Relaxed structures: amorphous La50Hf28Ta22 oxide

A learned potential made each cell by melting and quenching, and DFT then relaxed it at 0 K.

A cell of the glass, with its volume free (Hf10La18O67Ta8), relaxed in r2SCAN+rVV10:
103
Lattice="11.3819 0 0 0 11.3819 0 0 0 11.3819" pbc="T T T"
O 4.627 0.147 0.003
O 7.089 3.826 0.163
Hf 10.297 6.677 0.186
O 2.989 9.267 0.15
La 4.729 4.684 0.319
Hf 7.073 7.583 0.344
O 0.29 8.2 0.307
O 2.511 5.508 0.547
O 10.198 2.086 0.96
O 5.314 6.9 0.96
O 2.418 0.646 1.389
O 8.474 6.417 1.488
O 4.443 2.545 1.689
O 11.251 5.719 1.652
La 9.038 4.011 1.804
La 8.606 10.426 1.801
Ta 4.328 0.607 1.892
La 1.314 9.619 1.914
O 6.343 0.606 2.009
O 7.135 8.593 2.173
Ta 1.717 5.577 2.263
O 1.924 3.607 2.376
O 2.24 7.453 2.419
La 0.472 1.654 2.607
O 4.128 10.14 2.686
O 10.665 10.911 2.772
La 4.599 7.551 3.118
O 9.892 8.067 3.325
O 10.765 3.698 3.442
Hf 7.96 7.249 3.434
O 3.455 5.345 3.473
Hf 3.66 3.279 3.57
O 6.564 5.894 3.556
O 4.105 1.114 3.809
O 8.332 3.13 3.966
O 1.787 11.031 4.065
O 5.507 3.396 4.211
O 0.819 5.916 4.175
La 6.661 1.401 4.301
O 8.01 10.662 4.251
Ta 3.543 10.615 4.562
Ta 10.882 7.11 4.674
O 6.564 8.271 4.725
O 10.826 1.549 4.992
O 9.112 6.144 4.977
O 0.456 8.685 5.023
O 3.512 8.785 4.99
O 2.487 3.012 5.138
Ta 10.053 3.226 5.107
La 10.371 10.588 5.168
O 5.504 10.896 5.385
La 6.807 4.672 5.538
Ta 7.153 9.73 5.751
La 2.215 5.241 6.131
O 8.817 8.783 6.225
O 11.289 3.872 6.427
O 3.172 11.151 6.407
O 8.579 3.062 6.457
O 5.912 1.872 6.649
O 10.992 6.821 6.631
La 1.496 1.641 6.736
O 4.645 4.884 6.744
O 8.037 0.053 6.816
O 0.439 11.024 6.856
O 7.309 6.657 7.022
La 1.808 9.141 6.976
Ta 9.164 6.991 7.333
Hf 4.941 0.217 7.421
O 2.743 7.04 7.539
O 6.108 9.551 7.451
Hf 7.647 1.864 7.754
La 5.136 6.972 7.839
O 3.594 1.677 8.045
O 2.216 3.953 8.092
O 9.189 5.301 8.253
Hf 4.292 3.637 8.401
O 6.534 3.532 8.64
O 9.533 8.155 8.739
O 6.399 0.572 8.937
La 11.236 4.211 8.921
O 3.82 10.649 9.023
La 7.882 10.003 9.117
O 1.155 9.003 9.16
O 9.96 10.919 9.175
O 8.855 2.422 9.416
O 4.293 5.337 9.502
O 0.449 1.983 9.61
O 4.411 8.045 9.653
Hf 7.902 4.587 9.789
O 0.118 6.223 9.968
O 7.107 6.382 10.078
La 2.268 7.089 10.136
Hf 10.922 9.388 10.138
La 2.594 1.157 10.287
O 4.275 2.768 10.316
Hf 10.188 1.1 10.524
Ta 4.462 9.679 10.518
O 9.582 4.8 10.916
O 6.362 9.372 10.931
La 6.528 1.613 11.059
O 8.377 0.196 11.166
O 9.091 8.519 11.258
O 0.056 10.968 11.317

A cell of the glass, with its volume free (Hf10La18O67Ta8), relaxed in r2SCAN+rVV10:
103
Lattice="11.3575 0 0 0 11.3575 0 0 0 11.3575" pbc="T T T"
O 5.464 9.733 0.057
Ta 3.777 2.477 0.182
O 4.375 6.528 0.167
O 8.88 6.594 0.247
O 8.204 10.109 0.16
O 11.201 3.234 0.28
La 6.969 3.863 0.347
O 2.752 9.863 0.3
Ta 6.726 11.303 0.388
O 2.572 4.032 0.501
La 1.578 7.513 0.49
Hf 1.003 11.038 0.462
La 6.698 7.572 0.6
O 7.849 1.558 0.741
Hf 10.028 5.005 0.758
O 10.423 0.234 0.887
O 2.372 1.437 1.145
O 4.945 3.06 1.539
Hf 9.712 9.56 1.519
Hf 1.151 3.226 1.772
O 6.563 5.538 1.936
O 8.72 4.116 2.124
La 4.184 5.311 2.239
O 0.138 4.933 2.266
O 11.164 8.316 2.295
O 8.135 8.517 2.264
La 3.964 10.76 2.284
O 6.405 11.196 2.251
O 2.176 6.55 2.43
O 1.241 10.831 2.567
La 9.069 1.637 2.822
O 5.155 7.708 2.767
O 0.122 1.919 2.954
O 9.515 10.665 3.088
O 2.399 3.798 3.373
Hf 7.318 4.877 3.729
O 2.626 9.054 3.765
Hf 1.319 5.503 3.992
Hf 0.5 8.978 3.996
Ta 1.251 0.81 4.066
La 7.511 9.689 4.078
O 3.138 0.884 4.184
O 5.453 4.385 4.197
Ta 4.105 8.003 4.25
O 5.036 9.927 4.259
O 7.833 3.06 4.482
O 3.371 6.253 4.64
O 10.87 4.747 4.883
O 0.797 7.226 4.944
O 8.391 0.561 4.951
O 10.031 8.909 5.05
O 7.809 6.261 5.056
O 0.6 10.749 5.084
La 3.796 3.155 5.263
O 0.829 2.031 5.496
O 5.779 1.352 5.955
O 1.843 4.526 6.003
La 9.989 6.792 5.97
O 4.786 8.092 6.037
Ta 7.584 1.963 6.074
La 4.245 10.705 6.286
Ta 11.306 3.602 6.383
La 9.936 10.773 6.489
O 9.524 2.879 6.578
O 2.373 8.974 6.656
O 7.494 9.574 6.749
O 3.378 1.5 7.138
La 2.88 6.508 7.066
O 8.096 0.712 7.503
La 6.489 7.268 7.458
O 6.911 3.14 7.554
O 4.867 5.51 7.607
O 10.94 5.011 7.674
O 0.555 11.075 7.719
O 11.171 8.351 7.811
O 8.745 6.732 7.947
O 0.535 2.628 8.083
Ta 1.368 9.371 8.131
La 8.552 4.511 8.445
Hf 1.829 1.157 8.454
Ta 7.452 10.348 8.527
O 5.39 10.52 8.472
La 5.3 1.81 8.644
O 2.86 10.7 8.795
O 9.364 10.353 8.92
O 4.724 7.758 9.105
O 2.699 5.553 9.193
O 7.355 8.655 9.371
O 2.194 8.349 9.51
O 2.953 2.24 9.728
La 1.019 4.249 9.736
Hf 4.671 5.662 9.716
La 9.702 7.976 9.739
O 7.158 0.546 9.821
O 6.723 5.636 9.879
Hf 4.065 9.453 9.918
O 0.709 0.749 10.191
La 9.676 1.168 10.332
O 4.977 3.621 10.29
O 9.065 3.813 10.529
O 11.347 6.073 10.844
O 4.947 0.914 11.248
O 11.278 9.333 11.26

A cell of the glass, with its volume free (Hf10La18O67Ta8), relaxed in r2SCAN+rVV10:
103
Lattice="11.4162 0 0 0 11.4162 0 0 0 11.4162" pbc="T T T"
O 1.607 7.841 0.237
O 10.979 6.075 0.297
O 7.194 9.042 0.313
O 0.407 0.14 0.461
La 2.258 9.956 0.594
La 4.172 3.346 0.685
Ta 6.327 10.703 0.674
Hf 10.161 4.266 0.846
O 4.649 0.415 0.907
O 6.608 2.992 0.986
O 5.038 5.645 1.139
O 9.87 8.696 1.12
O 7.741 0.244 1.504
O 9.23 2.532 1.493
O 8.373 5.177 1.753
La 10.238 11.343 2.142
O 2.868 1.943 2.152
La 0.238 7.449 2.185
La 8.035 8.021 2.397
O 0.683 9.765 2.411
O 3.064 4.55 2.574
O 5.866 9.98 2.586
Hf 7.654 3.531 2.711
O 10.955 4.483 2.79
O 3.245 10.025 2.822
Hf 4.003 0.546 2.873
Ta 4.488 5.723 2.908
O 3.196 7.312 3.102
La 1.399 3.083 3.489
O 5.877 4.419 3.465
O 5.848 7.249 3.454
O 9.769 7.04 3.727
O 9.055 9.745 3.669
Hf 4.614 8.816 3.791
O 0.278 0.574 3.931
O 8.414 1.942 3.888
O 5.428 1.195 3.989
Hf 1.476 10.254 4.203
La 7.373 11.279 4.267
O 8.402 4.446 4.5
O 0.857 8.119 4.455
O 2.843 0.358 4.616
Hf 10.225 5.28 4.558
O 1.075 5.489 4.717
O 4.007 5.924 5.006
Ta 2.374 6.979 5.07
O 3.126 8.802 5.327
O 5.729 9.666 5.305
La 9.995 8.58 5.588
O 1.703 3.089 5.727
La 6.384 5.507 5.672
Hf 8.733 2.548 5.795
O 10.597 3.666 5.961
O 7.764 7.463 6.001
O 0.477 10.176 6.007
La 4.584 0.567 6.255
O 7.196 1.227 6.283
O 10.504 6.214 6.389
O 8.208 10.021 6.444
La 0.663 1.152 6.511
Hf 0.934 4.712 6.745
Ta 6.7 8.811 6.831
O 9.772 1.257 6.897
O 7.726 3.831 6.939
O 2.061 6.534 6.931
O 5.069 4.213 7.06
O 5.426 7.447 7.338
O 2.679 0.151 7.541
La 1.598 9.347 7.944
O 5.309 10.21 7.942
O 2.314 3.913 8.064
La 8.138 0.212 8.23
O 5.194 1.734 8.167
Ta 6.248 3.377 8.355
La 9.244 5.205 8.391
La 3.994 5.732 8.528
O 6.918 5.222 8.734
O 7.238 8.914 8.747
O 0.172 4.909 8.855
O 3.393 8.235 8.937
O 10.66 10.55 8.851
O 0.449 1.914 8.982
O 0.059 7.883 9.141
O 7.695 2.35 9.182
Ta 5.193 8.676 9.351
La 4.014 0.496 9.598
Ta 1.478 3.488 9.782
O 5.233 3.854 9.948
O 1.718 10.793 9.871
Ta 11.398 0.394 10.04
O 8.775 6.678 10.05
O 5.408 7.019 10.121
Hf 0.85 6.551 10.338
La 9.329 8.736 10.292
O 2.393 5.15 10.423
O 6.711 0.366 10.531
O 2.804 2.328 10.465
O 9.552 0.72 10.615
O 8.88 3.896 10.725
O 4.733 9.807 10.814
La 6.959 5.511 11.052
Hf 8.049 1.993 11.232
O 0.342 3.411 11.344

A cell of the glass, with its volume free (Hf10La18O67Ta8), relaxed in r2SCAN+rVV10:
103
Lattice="11.5979 0 0 0 11.5979 0 0 0 11.5979" pbc="T T T"
Hf 11.084 4.309 0.006
La 3.118 7.545 0.3
O 8.664 9.821 0.675
La 9.896 1.052 0.966
O 9.322 4.388 1.023
O 7.517 6.551 0.98
O 3.398 2.831 1.143
O 10.57 7.448 1.392
Hf 2.229 4.471 1.552
O 4.068 5.676 1.613
O 4.228 9.12 1.578
O 11.21 10.873 1.628
O 1.538 8.948 1.691
O 0.36 3.805 1.817
O 1.601 6.424 1.828
La 6.968 3.493 1.961
La 6.687 8.647 2.049
O 3.352 0.212 2.222
Hf 9.064 6.241 2.203
Ta 2.845 10.036 2.64
O 8.478 2.02 2.669
Ta 0.296 7.358 2.893
O 5.631 1.783 2.974
Hf 3.715 1.997 3.01
O 11.197 1.33 3.352
O 8.347 7.621 3.41
O 2.873 4.184 3.477
O 8.304 4.81 3.462
O 10.841 5.89 3.479
O 5.575 7.116 3.507
Ta 11.079 11.056 3.542
Ta 4.459 5.597 3.583
O 9.174 10.873 3.627
La 10.283 3.42 3.776
O 11.095 8.944 3.786
O 1.437 10.836 3.865
O 5.668 4.283 4.088
O 6.588 9.813 4.069
O 3.353 9.295 4.245
La 7.295 0.498 4.254
O 1.343 7.225 4.479
O 3.124 1.923 4.9
O 3.738 6.223 5.181
La 8.774 8.986 5.153
La 5.025 8.435 5.526
O 11.143 11.159 5.586
O 0.133 3.336 5.747
La 7.693 5.26 5.7
La 1.561 5.299 5.756
La 1.069 9.143 5.761
O 8.926 3.09 5.859
O 5.638 0.555 6.055
La 1.194 1.226 6.074
O 8.049 11.104 6.419
O 7.094 7.511 6.466
La 4.582 2.575 6.643
O 9.785 5.473 6.772
O 10.489 8.802 6.853
Hf 10.253 3.546 7.315
O 5.905 4.648 7.271
O 1.365 7.186 7.273
O 2.92 9.399 7.304
O 3.081 4.595 7.451
O 5.971 9.655 7.528
O 3.046 1.171 7.631
Ta 6.47 11.484 7.609
O 4.513 7.266 7.769
La 10.155 10.943 7.79
O 11.129 1.727 8.003
O 6.384 1.885 8.22
O 0.983 11.169 8.191
O 0.315 4.629 8.256
La 10.618 6.99 8.421
Ta 4.716 5.4 8.489
Hf 6.57 7.9 8.494
Ta 2.567 7.921 8.621
Hf 3.087 10.957 8.698
O 8.035 0.006 8.911
O 8.27 7.014 8.866
O 8.911 3.402 8.964
O 4.987 11.558 9.084
Hf 1.978 4.455 9.281
O 4.206 3.932 9.619
O 3.062 6.278 9.589
Hf 0.56 1.088 9.702
Hf 7.697 2.039 9.692
O 5.885 6.314 9.703
O 9.56 9.35 9.66
O 1.024 8.071 9.807
O 1.925 2.606 9.85
O 3.409 9.129 9.858
O 6.754 9.192 10.171
O 2.334 0.172 10.389
La 7.991 5.413 10.537
O 10.312 5.75 10.455
Ta 8.189 10.307 10.546
O 10.781 11.461 10.516
La 4.037 1.851 10.646
O 11.009 2.461 10.943
O 6.793 3.173 11.035
O 1.476 4.904 11.23
O 7.972 0.632 11.257
La 11.198 9.267 11.53

A cell of the glass, with its volume free (Hf10La17O63Ta7), relaxed in r2SCAN+rVV10:
97
Lattice="11.2307 0 0 0 11.2307 0 0 0 11.2307" pbc="T T T"
O 1.201 7.129 0.077
O 8.562 0.261 0.152
Hf 0.289 2.612 0.216
La 5.168 6.694 0.325
O 1.093 9.765 0.352
O 0.316 4.636 0.735
La 4.354 2.974 0.789
O 3.398 5.28 0.808
O 2.98 0.943 0.929
La 9.988 6.658 1.128
Hf 4.373 10.663 1.05
O 7.24 7.314 1.297
O 5.928 1.118 1.386
O 3.911 8.48 1.393
La 7.87 9.635 1.562
O 0.351 1.65 1.906
O 6.129 4.677 2.037
La 8.062 3.121 2.096
O 10.031 8.84 2.202
La 1.227 8.672 2.488
O 8.756 5.324 2.622
O 5.705 10.014 2.733
O 3.212 10.386 2.704
Hf 2.224 0.957 2.936
O 0.405 6.546 2.942
O 3.601 2.5 3.002
Hf 7.089 6.3 3.01
O 5.043 6.879 3.134
O 8.738 0.509 3.187
Ta 4.412 8.641 3.396
O 0.452 10.825 3.616
O 9.76 3.187 3.842
O 7.775 8.197 3.772
Hf 10.47 1.327 3.861
O 6.898 2.976 4.114
La 0.494 4.66 4.197
La 6.209 0.73 4.286
O 1.123 2.18 4.323
O 2.798 8.379 4.294
La 9.815 9.525 4.415
La 4.824 4.17 4.523
O 2.821 0.285 4.876
O 6.789 6.319 5.225
O 5.307 8.863 5.193
O 7.718 10.202 5.335
O 2.705 4.044 5.361
O 4.579 2.009 5.598
O 9.94 5.435 5.649
Ta 7.089 8.198 5.595
O 9.977 1.059 5.847
O 0.257 8.588 5.753
Hf 2.488 2.003 5.899
La 8.323 3.696 5.945
O 1.219 6.04 6.234
O 8.976 7.873 6.256
La 2.299 9.801 6.273
O 7.259 1.409 6.435
Ta 10.779 6.941 6.491
O 5.971 4.073 6.745
O 0.691 3.212 6.909
O 1.416 0.653 7.192
Hf 8.054 10.992 7.195
Hf 2.239 4.669 7.333
O 3.978 5.794 7.286
O 7.09 9.039 7.46
Hf 10.906 1.595 7.606
O 3.99 10.892 7.742
La 5.385 1.991 7.802
O 3.125 2.79 7.807
Ta 5.581 5.371 8.186
O 9.782 11.035 8.164
O 9.39 2.916 8.262
O 7.666 4.973 8.317
O 10.623 6.87 8.3
O 6.86 0.144 8.777
O 1.352 9.308 8.825
La 8.466 7.34 8.944
La 5.218 9.397 8.926
O 6.087 7.011 9.093
O 1.698 5.292 9.164
La 2.615 0.887 9.436
O 5.015 4.442 9.63
O 0.251 1.431 9.746
Ta 8.558 3.849 9.712
O 3.607 7.557 9.91
O 4.815 1.382 10.146
O 7.12 2.857 10.416
Ta 2.13 8.669 10.354
La 10.398 10.45 10.387
O 8.919 5.524 10.516
O 3.464 10.11 10.483
Hf 6.766 0.797 10.722
O 9.132 8.582 10.708
O 2.141 3.233 10.86
Ta 1.835 5.272 11.01
O 6.064 10.065 11.105
O 9.603 3.047 11.17

A cell of the glass, with its volume free (Hf10La18O67Ta8), relaxed in r2SCAN+rVV10:
103
Lattice="11.5196 0 0 0 11.5196 0 0 0 11.5196" pbc="T T T"
O 10.686 9.205 0.039
La 3.36 7.377 0.07
O 1.624 1.392 0.51
O 8.104 4.978 1.032
O 4.032 3.057 1.101
O 8.196 11.32 1.111
O 1.421 4.114 1.163
O 2.75 9.484 1.186
O 4.805 0.392 1.257
La 5.679 4.827 1.257
La 10.018 6.541 1.601
O 8.302 8.33 1.619
Hf 9.72 9.985 1.638
O 0.972 6.755 1.735
O 5.08 8.318 1.74
O 6.921 2.169 1.764
O 3.578 5.762 1.836
Hf 8.736 3.278 1.903
O 0.035 10.938 1.984
Hf 4.417 10.12 2.168
La 0.531 2.079 2.446
Ta 4.49 1.931 2.57
O 10.377 4.228 2.602
Ta 1.952 5.348 2.593
O 10.581 8.532 2.85
Hf 7.534 0.438 2.948
Hf 6.799 8.109 2.86
La 1.263 8.761 2.923
O 9.431 1.651 2.978
O 6.379 10.202 3.014
O 6.288 6.12 3.202
O 2.9 1.447 3.319
O 4.912 3.665 3.573
O 9.171 10.66 3.641
O 5.628 0.965 3.744
O 7.859 3.919 3.716
O 1.658 3.899 3.79
O 3.515 9.928 3.941
O 2.27 6.609 4.177
O 8.203 7.632 4.355
O 0.302 1.162 4.534
Ta 6.346 4.625 4.682
O 10.887 6.521 4.686
Hf 9.871 0.807 4.839
O 6.008 8.554 4.897
La 9.937 4.483 4.975
O 7.744 0.696 5.062
La 10.01 8.848 5.144
O 0.984 8.805 5.327
La 3.855 7.877 5.497
La 5.553 10.946 5.453
La 1.806 11.187 5.457
La 3.192 3.28 5.59
O 5.434 6.08 5.727
O 9.601 2.449 5.917
O 7.86 5.478 5.867
Hf 0.898 6.668 5.934
O 5.972 3.307 5.954
Ta 7.15 7.31 5.96
O 3.666 0.984 6.083
O 10.474 10.993 6.315
O 1.332 4.748 6.396
O 8.516 8.247 6.908
O 3.35 9.843 6.991
La 7.636 1.946 7.1
O 2.542 7.134 7.245
O 6.979 10.928 7.28
O 6.08 8.208 7.487
O 1.096 0.58 7.597
O 11.356 6.733 7.621
O 3.53 3.494 7.878
Ta 10.984 11.303 8.197
La 3.518 0.594 8.413
O 9.609 1.256 8.463
Ta 7.525 9.573 8.5
O 5.812 1.947 8.632
O 5.945 5.126 8.64
Hf 2.432 8.799 8.574
O 0.464 9.694 8.633
La 1.581 5.251 8.683
O 9.345 10.067 8.752
O 9.546 3.747 8.876
Hf 5.796 7.034 9.24
Ta 4.889 3.575 9.274
O 7.712 7.699 9.451
La 10.491 7.95 9.516
O 4.099 7.986 9.452
O 2.849 10.395 9.752
Ta 10.484 2.441 9.853
O 0.722 3.251 9.917
O 1.533 7.459 9.922
O 6.663 10.403 9.906
O 11.294 0.609 10.004
O 3.855 2.038 10.207
La 8.194 5.056 10.209
O 3.463 4.655 10.291
O 6.284 3.462 10.73
O 10.057 6.145 10.868
La 6.487 0.991 11.13
O 5.651 6.475 11.133
Hf 2.427 3.028 11.302
La 1.101 10.718 11.362
O 9.525 2.667 11.471
